Relaxed structures from a DFT study of these cases:
- tetrakis(dimethylamido)hafnium adsorbed on a full inhibitor layer of methoxytrimethylsilane (bound by SiMe3(OMe) → SiC4H11O* + ½ H2; 2.5 per nm²) on bare Ru(0001)
- the reaction Hf(NMe2)4 → C8H23HfN4* + H* (by C-H scission; Hf(NMe2)4 = tetrakis(dimethylamido)hafnium) at a full inhibitor layer of methoxytrimethylsilane (bound by SiMe3(OMe) → SiC4H11O* + ½ H2; 2.5 per nm²) on bare Ru(0001)
- the reaction [C3H9OSi]* + Hf(NMe2)4 → NMe2* + [C3H9OSi]Hf(NMe2)3* (Hf(NMe2)4 = tetrakis(dimethylamido)hafnium) at a full inhibitor layer of methoxytrimethylsilane (bound by SiMe3(OMe) → SiC4H11O* + ½ H2; 2.5 per nm²) on bare Ru(0001)
- the reaction Hf(NMe2)4 → Hf(NMe2)3* + NMe2* (Hf(NMe2)4 = tetrakis(dimethylamido)hafnium) at a full inhibitor layer of methoxytrimethylsilane (bound by SiMe3(OMe) → SiC4H11O* + ½ H2; 2.5 per nm²) on bare Ru(0001)
- tetrakis(dimethylamido)hafnium adsorbed on a full inhibitor layer of methoxytrimethylsilane (bound by SiMe3(OMe) → SiC4H11O* + ½ H2; 2.5 per nm²), less one molecule per cell, on bare Ru(0001)
- the reaction Hf(NMe2)4 → C8H23HfN4* + H* (by C-H scission; Hf(NMe2)4 = tetrakis(dimethylamido)hafnium) at a full inhibitor layer of methoxytrimethylsilane (bound by SiMe3(OMe) → SiC4H11O* + ½ H2; 2.5 per nm²), less one molecule per cell, on bare Ru(0001)
- the reaction Hf(NMe2)4 → Hf(NMe2)3* + NMe2* (Hf(NMe2)4 = tetrakis(dimethylamido)hafnium) at a full inhibitor layer of methoxytrimethylsilane (bound by SiMe3(OMe) → SiC4H11O* + ½ H2; 2.5 per nm²), less one molecule per cell, on bare Ru(0001)
- the reaction [C3H9OSi]* + Hf(NMe2)4 → NMe2* + [C3H9OSi]Hf(NMe2)3* (Hf(NMe2)4 = tetrakis(dimethylamido)hafnium) at a full inhibitor layer of methoxytrimethylsilane (bound by SiMe3(OMe) → SiC4H11O* + ½ H2; 2.5 per nm²), less one molecule per cell, on bare Ru(0001)

They can include metastable forms and reference structures, such as a clean host or a free molecule. Learned potentials proposed many of the starting structures, and made any amorphous part.

A slab (C24H68HfN4O4Ru100Si4), relaxed in r2SCAN+rVV10 with the first 50 atoms held:
205
Lattice="13.485 0 0 -6.7425 11.6784 0 0 0 30" pbc="T T F"
Ru 0 1.557 6
Ru 2.697 1.557 6
Ru 5.394 1.557 6
Ru 8.091 1.557 6
Ru 10.788 1.557 6
Ru -1.349 3.893 6
Ru 1.348 3.893 6
Ru 4.045 3.893 6
Ru 6.742 3.893 6
Ru 9.439 3.893 6
Ru -2.697 6.229 6
Ru 0 6.229 6
Ru 2.697 6.229 6
Ru 5.394 6.229 6
Ru 8.091 6.229 6
Ru -4.046 8.564 6
Ru -1.349 8.564 6
Ru 1.348 8.564 6
Ru 4.045 8.564 6
Ru 6.742 8.564 6
Ru -5.394 10.9 6
Ru -2.697 10.9 6
Ru 0 10.9 6
Ru 2.697 10.9 6
Ru 5.394 10.9 6
Ru 1.348 0.779 8.126
Ru 4.045 0.779 8.126
Ru 6.742 0.779 8.126
Ru 9.439 0.779 8.126
Ru 12.136 0.779 8.126
Ru 0 3.114 8.126
Ru 2.697 3.114 8.126
Ru 5.394 3.114 8.126
Ru 8.091 3.114 8.126
Ru 10.788 3.114 8.126
Ru -1.349 5.45 8.126
Ru 1.348 5.45 8.126
Ru 4.045 5.45 8.126
Ru 6.742 5.45 8.126
Ru 9.439 5.45 8.126
Ru -2.697 7.786 8.126
Ru 0 7.786 8.126
Ru 2.697 7.786 8.126
Ru 5.394 7.786 8.126
Ru 8.091 7.786 8.126
Ru -4.046 10.121 8.126
Ru -1.349 10.121 8.126
Ru 1.348 10.121 8.126
Ru 4.045 10.121 8.126
Ru 6.742 10.121 8.126
Ru 8.067 1.546 10.206
Ru 5.396 1.556 10.248
Ru 4.044 3.88 10.241
Ru 6.745 3.891 10.244
Ru -2.7 6.23 10.229
Ru -0.01 6.235 10.249
Ru 2.693 6.241 10.238
Ru 8.109 6.228 10.196
Ru -5.384 10.911 10.231
Ru 0.009 10.908 10.235
Ru 5.384 10.906 10.241
Ru 0.004 1.553 10.262
Ru 2.706 1.557 10.263
Ru 10.784 1.556 10.268
Ru -1.355 3.903 10.256
Ru 1.35 3.888 10.256
Ru 9.443 3.895 10.257
Ru 5.413 6.235 10.251
Ru 6.747 8.547 10.251
Ru -4.047 8.554 10.265
Ru -1.35 8.561 10.266
Ru 1.348 8.555 10.258
Ru 4.045 8.566 10.265
Ru -2.693 10.894 10.262
Ru 2.704 10.913 10.259
Ru 1.367 0.799 12.281
Ru 12.182 0.759 12.333
Ru -0.004 3.115 12.296
Ru 2.668 3.078 12.306
Ru 8.108 3.113 12.327
Ru 10.776 3.161 12.308
Ru -1.311 5.437 12.348
Ru 1.34 5.442 12.284
Ru 6.721 5.415 12.326
Ru 4.054 5.469 12.292
Ru 9.422 5.456 12.283
Ru -2.692 7.753 12.293
Ru 2.698 7.821 12.286
Ru 5.365 7.802 12.345
Ru 8.09 7.81 12.347
Ru -4.032 10.086 12.301
Ru -1.322 10.127 12.281
Ru 1.369 10.103 12.292
Ru 4.017 10.108 12.294
Ru 6.768 10.112 12.269
Ru 4.068 0.733 12.356
Ru 6.739 0.758 12.365
Ru -0.004 7.831 12.354
Ru 9.491 0.764 12.5
Ru 5.324 3.158 12.507
C 8.034 1.479 13.761
C 5.484 4.76 13.817
H 8.084 2.664 14.052
C -0.071 4.955 14.069
H 4.443 5.279 14.067
C 7.872 9.106 14.082
H 1.071 5.143 14.155
H 7.136 9.994 14.163
O 12.153 0.536 14.519
H -0.164 3.931 14.493
H -4.676 9.529 14.506
O 4.022 0.738 14.596
Si 10.466 0.891 14.649
Si 4.591 2.382 14.628
O 0.05 7.667 14.66
O 5.462 7.837 14.658
H 7.839 1.138 14.781
H 2.159 3.086 14.782
H 5.902 4.782 14.828
H 3.455 7.473 14.846
H 10.813 3.388 14.915
H 0.651 9.614 14.85
H -2.909 6.725 15.028
H -1.092 11.186 14.993
H 0.636 0.497 15.061
H 8.051 5.822 15.13
H -2.695 10.449 15.159
Si -0.509 6.231 15.35
C -2.12 11.361 15.336
C -0.302 0.956 15.393
H -0.174 2.043 15.374
C 3.061 3.186 15.403
Si 6.984 8.073 15.358
C 4.338 7.55 15.49
C 0.415 8.764 15.498
H 3.304 10.295 15.531
C 10.47 2.559 15.551
H 3.205 4.248 15.615
H 9.466 2.824 15.893
H 6.646 3.144 15.872
C -2.279 6.425 15.87
C 7.735 6.476 15.945
C 3.165 11.302 15.933
C 5.876 2.384 16.02
H 4.477 6.598 16.016
H 6.384 1.425 16.101
H 1.297 8.515 16.095
H 4.186 8.351 16.218
H -0.413 9.038 16.162
H 2.107 11.413 16.187
H 2.869 2.662 16.347
H -2.676 5.482 16.256
H 12.961 0.634 16.417
H 11.122 2.519 16.431
H -2.12 11.604 16.405
H 1.592 5.875 16.634
H 7.009 5.944 16.57
H 8.601 6.692 16.574
H -2.363 7.175 16.664
H 6.087 9.996 16.664
H 1.949 0.462 16.886
C 0.529 5.934 16.882
C 6.682 9.107 16.89
H 3.742 11.398 16.86
H 5.389 2.577 16.983
H 0.246 4.977 17.332
H 7.64 9.44 17.297
H 5.121 4.886 17.562
H 0.396 6.704 17.645
H 6.172 8.547 17.679
H 0.119 11.164 17.694
C 2.14 0.228 17.944
H 1.165 2.758 17.882
H -3.836 11.128 17.971
H 7.209 1.131 18.237
H 3.518 4.585 18.242
H -5.529 11.484 18.361
C 4.569 4.728 18.504
C 6.878 0.148 18.576
N 2.567 1.388 18.69
H 7.116 3.92 18.735
C 1.502 2.357 18.85
H -1.69 9.878 18.896
H 4.654 5.655 19.092
N 5.58 0.227 19.202
N 5.079 3.589 19.225
H 0.898 11.426 19.261
H 0.627 1.92 19.354
H 1.835 3.208 19.457
C 6.466 3.757 19.609
Hf 4.31 1.758 19.652
C -1.585 10.615 19.709
H 6.841 2.861 20.124
H -2.557 10.69 20.211
H 6.605 4.605 20.297
H -0.873 10.201 20.439
H 2.254 0.301 21.405
N 3.843 1.65 21.642
C 2.818 0.796 22.2
H 5.319 3.019 22.251
C 4.559 2.36 22.68
H 2.099 1.369 22.807
H 3.24 0.015 22.852
H 3.884 2.988 23.282
H 5.067 1.671 23.373

A slab (C24H68HfN4O4Ru100Si4), relaxed in r2SCAN+rVV10 with the first 50 atoms held:
205
Lattice="13.485 0 0 -6.7425 11.6784 0 0 0 30" pbc="T T F"
Ru 0 1.557 6
Ru 2.697 1.557 6
Ru 5.394 1.557 6
Ru 8.091 1.557 6
Ru 10.788 1.557 6
Ru -1.349 3.893 6
Ru 1.348 3.893 6
Ru 4.045 3.893 6
Ru 6.742 3.893 6
Ru 9.439 3.893 6
Ru -2.697 6.229 6
Ru 0 6.229 6
Ru 2.697 6.229 6
Ru 5.394 6.229 6
Ru 8.091 6.229 6
Ru -4.046 8.564 6
Ru -1.349 8.564 6
Ru 1.348 8.564 6
Ru 4.045 8.564 6
Ru 6.742 8.564 6
Ru -5.394 10.9 6
Ru -2.697 10.9 6
Ru 0 10.9 6
Ru 2.697 10.9 6
Ru 5.394 10.9 6
Ru 1.348 0.779 8.126
Ru 4.045 0.779 8.126
Ru 6.742 0.779 8.126
Ru 9.439 0.779 8.126
Ru 12.136 0.779 8.126
Ru 0 3.114 8.126
Ru 2.697 3.114 8.126
Ru 5.394 3.114 8.126
Ru 8.091 3.114 8.126
Ru 10.788 3.114 8.126
Ru -1.349 5.45 8.126
Ru 1.348 5.45 8.126
Ru 4.045 5.45 8.126
Ru 6.742 5.45 8.126
Ru 9.439 5.45 8.126
Ru -2.697 7.786 8.126
Ru 0 7.786 8.126
Ru 2.697 7.786 8.126
Ru 5.394 7.786 8.126
Ru 8.091 7.786 8.126
Ru -4.046 10.121 8.126
Ru -1.349 10.121 8.126
Ru 1.348 10.121 8.126
Ru 4.045 10.121 8.126
Ru 6.742 10.121 8.126
Ru 8.065 1.548 10.207
Ru 5.394 1.558 10.242
Ru 4.045 3.882 10.239
Ru 6.745 3.894 10.245
Ru -2.699 6.229 10.229
Ru -0.01 6.234 10.249
Ru 2.694 6.24 10.239
Ru 8.109 6.227 10.196
Ru -5.385 10.911 10.23
Ru 0.009 10.907 10.232
Ru 5.385 10.906 10.242
Ru 0.003 1.553 10.263
Ru 2.706 1.555 10.266
Ru 10.783 1.556 10.268
Ru -1.354 3.903 10.256
Ru 1.35 3.887 10.257
Ru 9.444 3.896 10.257
Ru 5.413 6.236 10.253
Ru 6.747 8.547 10.252
Ru -4.048 8.553 10.264
Ru -1.35 8.562 10.264
Ru 1.348 8.556 10.256
Ru 4.044 8.566 10.266
Ru -2.693 10.894 10.263
Ru 2.704 10.913 10.26
Ru 4.059 0.735 12.346
Ru 1.367 0.799 12.282
Ru 12.178 0.76 12.335
Ru 0 3.108 12.294
Ru 2.669 3.076 12.303
Ru 8.106 3.117 12.324
Ru 10.779 3.16 12.309
Ru 1.339 5.441 12.286
Ru 6.722 5.42 12.33
Ru 4.054 5.469 12.295
Ru 9.423 5.457 12.284
Ru -2.692 7.755 12.292
Ru 2.698 7.822 12.285
Ru 5.363 7.806 12.347
Ru 8.087 7.809 12.346
Ru -4.026 10.084 12.302
Ru -1.327 10.127 12.28
Ru 1.37 10.103 12.29
Ru 4.017 10.109 12.294
Ru 6.77 10.114 12.271
Ru 6.736 0.759 12.358
Ru -1.309 5.435 12.351
Ru -0.005 7.833 12.352
Ru 9.483 0.764 12.494
Ru 5.329 3.161 12.516
C 8.031 1.485 13.753
C 5.491 4.765 13.828
H 8.091 2.667 14.049
C -0.067 4.991 14.085
H 4.448 5.284 14.075
C 7.874 9.101 14.079
H 1.082 5.161 14.158
H 7.167 10.015 14.152
O 12.101 0.525 14.525
O 4.313 0.739 14.539
H -0.164 3.975 14.519
H -4.66 9.499 14.491
Si 10.419 0.905 14.65
O 0.048 7.708 14.629
Si 4.694 2.417 14.664
O 5.458 7.859 14.671
H 7.792 1.134 14.76
H 2.229 3.003 14.825
H 5.916 4.796 14.836
H 10.822 3.399 14.897
H 3.439 7.558 14.858
H 0.92 9.526 15.001
H -2.893 6.752 15.063
H 0.547 0.464 15.173
H 8.041 5.872 15.199
H -0.847 9.495 15.187
H 2.518 0.145 15.388
C -0.39 0.967 15.428
H -0.23 2.047 15.351
C 3.125 3.144 15.448
Si -0.487 6.28 15.357
Si 6.971 8.118 15.377
C 0.077 8.931 15.364
H -2.914 10.621 15.377
C 3.597 0.004 15.512
C 10.445 2.584 15.533
C 4.326 7.585 15.499
H 3.23 4.215 15.634
H 3.191 10.329 15.568
H 9.441 2.878 15.849
H 6.779 3.116 15.933
C -2.25 6.47 15.903
C 7.717 6.535 16.005
H 4.436 6.614 15.996
C 3.106 11.346 15.959
C 5.954 2.416 16.08
H 6.381 1.416 16.184
H -2.639 5.534 16.315
H 4.203 8.368 16.251
H 2.065 11.505 16.255
H 11.075 2.542 16.429
H 2.93 2.661 16.414
H 0.2 8.735 16.434
H 3.896 0.322 16.519
H 12.809 0.711 16.453
H 6.988 6.007 16.63
H 1.658 6.116 16.592
H 8.579 6.758 16.639
H 6.001 10.051 16.597
H -2.325 7.237 16.682
C 0.602 6.011 16.862
C 6.664 9.223 16.864
H 3.722 11.426 16.863
H 5.461 2.657 17.027
H 0.464 4.991 17.235
H 7.611 9.652 17.208
H -0.972 11.004 17.508
H 0.686 2.359 17.622
H 5.052 4.86 17.608
H 1.736 0.939 17.698
H 0.389 6.693 17.689
H 6.221 8.689 17.709
H -3.294 10.223 18.104
C 1.12 1.611 18.303
H 3.451 4.755 18.361
H 6.496 0.604 18.488
C -0.921 11.424 18.525
C 4.523 4.755 18.569
H 0.283 1.02 18.712
H 6.95 3.544 18.675
N 4.518 0.137 19.011
C -3.124 10.682 19.093
N 4.905 3.539 19.248
H 4.761 5.646 19.17
H -0.463 10.658 19.168
N 1.898 2.235 19.346
H -4.106 10.983 19.478
C 6.317 3.509 19.575
H 0.659 3.938 19.559
Hf 3.851 1.902 19.808
H -2.736 9.892 19.754
H 6.57 2.589 20.12
C 1.088 3.121 20.159
H 6.603 4.352 20.22
H 0.25 2.587 20.633
H 1.686 3.571 20.956
N 4.014 1.846 21.841
H -3.21 11.478 21.925
H 4.537 3.857 22.126
C 3.782 0.631 22.592
C 4.334 2.956 22.71
H 4.669 0.33 23.171
H 2.951 0.744 23.304
H 5.222 2.747 23.327
H 3.509 3.183 23.404

A slab (C16H44O4Ru100Si4), relaxed in r2SCAN+rVV10 with the first 50 atoms held:
168
Lattice="13.485 0 0 -6.7425 11.6784 0 0 0 25" pbc="T T F"
Ru 0 1.557 6
Ru 2.697 1.557 6
Ru 5.394 1.557 6
Ru 8.091 1.557 6
Ru 10.788 1.557 6
Ru -1.349 3.893 6
Ru 1.348 3.893 6
Ru 4.045 3.893 6
Ru 6.742 3.893 6
Ru 9.439 3.893 6
Ru -2.697 6.229 6
Ru 0 6.229 6
Ru 2.697 6.229 6
Ru 5.394 6.229 6
Ru 8.091 6.229 6
Ru -4.046 8.564 6
Ru -1.349 8.564 6
Ru 1.348 8.564 6
Ru 4.045 8.564 6
Ru 6.742 8.564 6
Ru -5.394 10.9 6
Ru -2.697 10.9 6
Ru 0 10.9 6
Ru 2.697 10.9 6
Ru 5.394 10.9 6
Ru 1.348 0.779 8.126
Ru 4.045 0.779 8.126
Ru 6.742 0.779 8.126
Ru 9.439 0.779 8.126
Ru 12.136 0.779 8.126
Ru 0 3.114 8.126
Ru 2.697 3.114 8.126
Ru 5.394 3.114 8.126
Ru 8.091 3.114 8.126
Ru 10.788 3.114 8.126
Ru -1.349 5.45 8.126
Ru 1.348 5.45 8.126
Ru 4.045 5.45 8.126
Ru 6.742 5.45 8.126
Ru 9.439 5.45 8.126
Ru -2.697 7.786 8.126
Ru 0 7.786 8.126
Ru 2.697 7.786 8.126
Ru 5.394 7.786 8.126
Ru 8.091 7.786 8.126
Ru -4.046 10.121 8.126
Ru -1.349 10.121 8.126
Ru 1.348 10.121 8.126
Ru 4.045 10.121 8.126
Ru 6.742 10.121 8.126
Ru 8.066 1.547 10.209
Ru 5.394 1.559 10.24
Ru 4.045 3.882 10.241
Ru 6.745 3.893 10.247
Ru -2.7 6.229 10.228
Ru -0.009 6.235 10.248
Ru 2.694 6.241 10.239
Ru 8.108 6.227 10.196
Ru -5.386 10.911 10.23
Ru 0.009 10.907 10.231
Ru 5.384 10.906 10.242
Ru 0.003 1.553 10.262
Ru 2.706 1.554 10.267
Ru 10.784 1.555 10.27
Ru -1.355 3.902 10.256
Ru 1.35 3.888 10.257
Ru 9.444 3.895 10.257
Ru 5.412 6.235 10.253
Ru 6.746 8.547 10.251
Ru -4.049 8.553 10.264
Ru -1.35 8.562 10.263
Ru 1.349 8.556 10.258
Ru 4.044 8.566 10.265
Ru -2.695 10.894 10.261
Ru 2.704 10.914 10.261
Ru 4.065 0.733 12.345
Ru 1.368 0.796 12.282
Ru 12.182 0.761 12.338
Ru -0.003 3.114 12.295
Ru 2.67 3.076 12.305
Ru 8.107 3.115 12.326
Ru 10.777 3.16 12.308
Ru -1.311 5.435 12.346
Ru 1.339 5.443 12.286
Ru 6.72 5.419 12.329
Ru 4.054 5.469 12.295
Ru 9.423 5.455 12.284
Ru -2.693 7.757 12.29
Ru 2.697 7.822 12.287
Ru 5.362 7.805 12.346
Ru 8.086 7.81 12.345
Ru -4.028 10.085 12.301
Ru -1.327 10.125 12.275
Ru 1.368 10.101 12.291
Ru 4.015 10.11 12.295
Ru 6.769 10.114 12.271
Ru 6.739 0.762 12.358
Ru -0.009 7.834 12.351
Ru 9.486 0.764 12.504
Ru 5.33 3.159 12.518
C 8.027 1.48 13.764
C 5.486 4.761 13.83
H 8.104 2.657 14.056
C -0.065 4.975 14.072
H 4.445 5.269 14.083
C 7.873 9.101 14.079
H 1.081 5.162 14.153
H 7.163 10.012 14.154
O 12.141 0.54 14.534
O 4.379 0.728 14.54
H -0.154 3.952 14.497
H -4.663 9.502 14.492
O -0.08 7.711 14.63
Si 10.449 0.883 14.655
Si 4.685 2.418 14.666
H 2.203 2.993 14.731
O 5.457 7.854 14.666
H 7.775 1.13 14.771
H 5.93 4.797 14.83
H 0.004 9.75 14.847
H 10.824 3.367 14.947
H 3.446 7.516 14.858
H 0.614 0.562 15.098
H -2.936 6.582 15.087
H 8.035 5.863 15.184
H -2.747 10.554 15.299
C -0.337 1 15.416
H -0.239 2.089 15.383
C 3.069 3.087 15.405
Si -0.512 6.247 15.353
Si 6.971 8.111 15.372
C 0.198 8.853 15.444
H 2.661 0.041 15.482
C 4.335 7.553 15.497
H 3.297 10.276 15.496
C -2.994 11.597 15.515
C 10.444 2.543 15.568
H 3.163 4.143 15.673
H 6.85 3.003 15.849
H 1.247 8.851 15.751
H 9.434 2.825 15.876
C -2.274 6.343 15.924
C 3.148 11.273 15.916
C 7.71 6.522 15.992
H 4.463 6.578 15.982
C 5.906 2.53 16.121
H 2.087 11.374 16.161
H 2.821 2.532 16.319
H 4.203 8.326 16.257
H -0.447 8.862 16.329
H 12.922 0.685 16.441
H -2.61 5.395 16.352
H 4.113 0.182 16.513
H 6.138 1.533 16.507
H 11.062 2.491 16.471
H 1.664 6.134 16.537
H 6.977 5.991 16.609
H 8.57 6.737 16.631
H 6.001 10.039 16.592
H -2.383 7.115 16.694
C 0.616 6.042 16.836
H 3.718 11.355 16.848
H 5.471 3.107 16.942
C 6.658 9.208 16.861
H 7.603 9.632 17.215
H 0.487 5.046 17.269
H 0.422 6.773 17.625
H 6.206 8.673 17.7

A slab (C24H68HfN4O4Ru100Si4), relaxed in r2SCAN+rVV10 with the first 50 atoms held:
205
Lattice="13.485 0 0 -6.7425 11.6784 0 0 0 30" pbc="T T F"
Ru 0 1.557 6
Ru 2.697 1.557 6
Ru 5.394 1.557 6
Ru 8.091 1.557 6
Ru 10.788 1.557 6
Ru -1.349 3.893 6
Ru 1.348 3.893 6
Ru 4.045 3.893 6
Ru 6.742 3.893 6
Ru 9.439 3.893 6
Ru -2.697 6.229 6
Ru 0 6.229 6
Ru 2.697 6.229 6
Ru 5.394 6.229 6
Ru 8.091 6.229 6
Ru -4.046 8.564 6
Ru -1.349 8.564 6
Ru 1.348 8.564 6
Ru 4.045 8.564 6
Ru 6.742 8.564 6
Ru -5.394 10.9 6
Ru -2.697 10.9 6
Ru 0 10.9 6
Ru 2.697 10.9 6
Ru 5.394 10.9 6
Ru 1.348 0.779 8.126
Ru 4.045 0.779 8.126
Ru 6.742 0.779 8.126
Ru 9.439 0.779 8.126
Ru 12.136 0.779 8.126
Ru 0 3.114 8.126
Ru 2.697 3.114 8.126
Ru 5.394 3.114 8.126
Ru 8.091 3.114 8.126
Ru 10.788 3.114 8.126
Ru -1.349 5.45 8.126
Ru 1.348 5.45 8.126
Ru 4.045 5.45 8.126
Ru 6.742 5.45 8.126
Ru 9.439 5.45 8.126
Ru -2.697 7.786 8.126
Ru 0 7.786 8.126
Ru 2.697 7.786 8.126
Ru 5.394 7.786 8.126
Ru 8.091 7.786 8.126
Ru -4.046 10.121 8.126
Ru -1.349 10.121 8.126
Ru 1.348 10.121 8.126
Ru 4.045 10.121 8.126
Ru 6.742 10.121 8.126
Ru 5.394 1.549 10.232
Ru 8.064 1.543 10.213
Ru -1.344 3.9 10.206
Ru 4.048 3.881 10.237
Ru 6.746 3.893 10.244
Ru -0.007 6.232 10.25
Ru 2.695 6.243 10.228
Ru 5.411 6.237 10.241
Ru 8.103 6.227 10.191
Ru -1.346 8.575 10.248
Ru 1.354 8.56 10.24
Ru -5.393 10.899 10.24
Ru 0.005 10.904 10.25
Ru 0.008 1.555 10.257
Ru 2.709 1.558 10.261
Ru 10.776 1.554 10.272
Ru 1.355 3.894 10.258
Ru 9.444 3.893 10.256
Ru -2.691 6.233 10.253
Ru -4.053 8.564 10.252
Ru 4.053 8.564 10.264
Ru 6.751 8.551 10.263
Ru -2.696 10.898 10.266
Ru 2.706 10.917 10.273
Ru 5.389 10.901 10.255
Ru 4.047 0.749 12.348
Ru 1.365 0.776 12.277
Ru 6.731 0.78 12.347
Ru 12.188 0.772 12.331
Ru 0.027 3.134 12.3
Ru 2.667 3.092 12.3
Ru 8.113 3.113 12.327
Ru 10.808 3.178 12.305
Ru 6.72 5.416 12.328
Ru 1.383 5.474 12.272
Ru 4.039 5.458 12.287
Ru 9.383 5.451 12.277
Ru -2.693 7.754 12.292
Ru 0.023 7.782 12.297
Ru 2.689 7.802 12.278
Ru -4.071 10.101 12.286
Ru 1.378 10.074 12.297
Ru 4.043 10.103 12.305
Ru 6.739 10.138 12.269
Ru -1.341 5.417 12.398
Ru 5.403 7.814 12.355
Ru 8.105 7.789 12.353
Ru -1.319 10.113 12.431
Ru 9.486 0.746 12.521
Ru 5.33 3.148 12.5
H -1.34 6.899 13.378
C 8.022 1.506 13.725
C 5.453 4.754 13.789
H 8.162 2.702 14.035
C -1.202 4.017 14.043
H 4.387 5.264 14.027
H -0.298 3.311 14.184
H 11.392 3.325 14.233
H -1.596 10.461 14.188
C 8.332 8.373 14.416
C -1.375 9.314 14.421
O 12.117 1.02 14.514
H 1.359 9.538 14.483
O 4.23 0.777 14.607
H 1.089 5.361 14.589
H -2.31 8.781 14.629
H -5.041 9.466 14.558
Si 10.477 0.496 14.667
H 7.778 1.21 14.746
Si 4.666 2.449 14.664
O 5.514 7.762 14.715
H 2.24 3.246 14.809
H 5.829 4.781 14.812
H 1.23 7.117 14.817
H 3.48 7.612 14.839
H -4.223 7.912 14.776
H 4.803 9.963 14.978
H 0.524 10.988 15.095
H 6.84 11.343 15.063
H 2.269 0.453 15.185
H 9.811 4.901 15.199
H 0.476 1.389 15.289
C 1.028 6.175 15.33
C 0.722 9.934 15.318
C -0.311 0.635 15.369
N -0.482 9.163 15.432
H -3.355 10.775 15.424
C 3.283 0.183 15.484
C 3.13 3.243 15.455
H 7.651 5.377 15.525
C 4.352 7.425 15.472
Si 6.996 7.783 15.545
H 3.128 9.864 15.454
C 4 10.505 15.487
H 3.341 4.28 15.723
Si -1.295 4.865 15.71
H 4.362 6.369 15.755
H -3.173 6.465 15.817
H 9.643 2.576 15.906
H 6.771 3.193 15.865
O -0.292 6.237 15.903
C -3.047 5.391 15.953
C 9.853 1.529 16.132
C 5.941 2.515 16.068
H 1.769 5.99 16.107
H 6.367 1.528 16.241
H 1.308 9.876 16.241
C 7.273 6.083 16.264
H 12.83 0.581 16.407
H 2.871 2.711 16.377
H 4.283 8.041 16.371
H 3.469 0.496 16.515
H 8.937 1.09 16.541
H 4.284 10.631 16.539
H 6.346 5.687 16.688
H 6.515 9.933 16.758
H -0.969 11.283 16.759
H 10.595 1.487 16.936
H 0.39 3.477 16.882
H 10.067 5.129 16.945
H -1.213 2.749 16.977
H 5.47 2.834 17.004
C -0.673 3.694 17.023
C 6.805 8.919 17.03
H 7.991 6.138 17.082
Hf -0.484 8.1 17.328
H -3.272 8.519 17.372
H 7.771 8.975 17.539
H 6.08 8.544 17.759
C -0.808 11.253 17.835
H -0.81 4.11 18.024
H 6.847 0.154 18.064
H -4.079 7.129 18.095
H 1.01 5.589 18.173
H 2.714 6.067 18.169
N 1.326 7.675 18.176
C -3.254 7.839 18.236
H 5.1 0.118 18.309
N -1.979 7.169 18.349
H 3.28 8.479 18.297
N -0.728 9.895 18.299
H 1.963 9.659 18.447
C 1.715 6.332 18.555
C 2.269 8.643 18.7
H -3.481 8.445 19.128
H -2.651 5.398 19.296
C -1.955 6.239 19.449
H -0.955 5.822 19.587
H 1.758 6.217 19.649
H 2.347 8.578 19.796
C -0.737 9.86 19.751
H -0.665 8.835 20.122
H -1.656 10.306 20.161
H 0.11 10.424 20.173
H -2.244 6.724 20.395
